Relaxed point defects in YTa2N4 (Cmcm)

Each is one defect in a periodic cell, named by the atoms that it adds and removes. Nearby atoms may have rearranged, and its site needn't be the most stable one. Unless it was free, the lattice is the bulk crystal's, which may come from another functional.

One N vacancy (N47Ta24Y12), relaxed in PBEsol:
83
Lattice="-9.2916 0 0 0 10.116 0 0 0 -10.2642" pbc="T T T"
N 0 0.013 -10.255
N -7.742 5.061 -10.26
N -1.549 5.061 -10.26
N -4.646 5.067 -10.241
Ta 0 3.738 -9.607
Ta -6.192 3.752 -9.565
Ta -3.1 3.752 -9.565
Ta -7.746 8.818 -9.567
Ta -4.646 8.817 -9.564
Ta -1.545 8.818 -9.567
N -7.749 2.349 -9.105
N -4.646 2.346 -9.099
N -1.543 2.349 -9.105
N -6.192 7.416 -9.096
N -3.099 7.416 -9.096
N 0 7.413 -9.095
Y -6.195 1.185 -7.692
Y -3.097 1.185 -7.692
Y 0 1.167 -7.695
N -6.201 4.47 -7.692
N -3.09 4.47 -7.692
N 0 4.489 -7.699
Y -7.738 6.235 -7.703
Y -4.646 6.214 -7.72
Y -1.554 6.235 -7.703
N -7.735 9.55 -7.697
N -4.646 9.564 -7.698
N -1.556 9.55 -7.697
N -4.646 2.343 -6.286
N -7.784 2.353 -6.254
N -1.508 2.353 -6.254
N -6.179 7.404 -6.308
N -3.113 7.404 -6.308
N 0 7.389 -6.313
Ta 0 3.77 -5.891
Ta -6.184 3.769 -5.806
Ta -3.108 3.769 -5.806
Ta -7.781 8.789 -5.832
Ta -4.646 8.769 -5.836
Ta -1.511 8.789 -5.832
N 0 0.005 -5.132
N -7.749 5.035 -5.11
N -1.543 5.035 -5.11
N -4.646 5.051 -5.112
N -6.198 10.105 -5.137
N -3.093 10.105 -5.137
Ta -7.649 1.249 -4.471
Ta -1.642 1.249 -4.471
Ta -4.646 1.305 -4.437
Ta 0 6.325 -4.422
Ta -6.201 6.359 -4.436
Ta -3.091 6.359 -4.436
N -6.201 2.707 -3.959
N -3.091 2.707 -3.959
N -7.742 7.761 -3.974
N -4.646 7.778 -3.968
N -1.549 7.761 -3.974
N -7.772 0.602 -2.582
N -4.646 0.557 -2.568
N -1.52 0.602 -2.582
Y -4.646 3.881 -2.584
N -6.183 5.647 -2.555
N -3.109 5.647 -2.555
N 0 5.635 -2.554
Y -6.196 8.936 -2.561
Y -3.096 8.936 -2.561
Y 0 8.942 -2.587
Y -7.712 3.923 -2.547
Y -1.58 3.923 -2.547
N -6.19 2.713 -1.17
N -3.102 2.713 -1.17
N 0 2.736 -1.199
N -7.746 7.774 -1.165
N -4.646 7.775 -1.16
N -1.546 7.774 -1.165
Ta -7.735 1.308 -0.7
Ta -4.646 1.315 -0.709
Ta -1.557 1.308 -0.7
Ta -6.194 6.371 -0.683
Ta -3.097 6.371 -0.683
Ta 0 6.38 -0.683
N -6.199 0.003 -0.014
N -3.093 0.003 -0.014
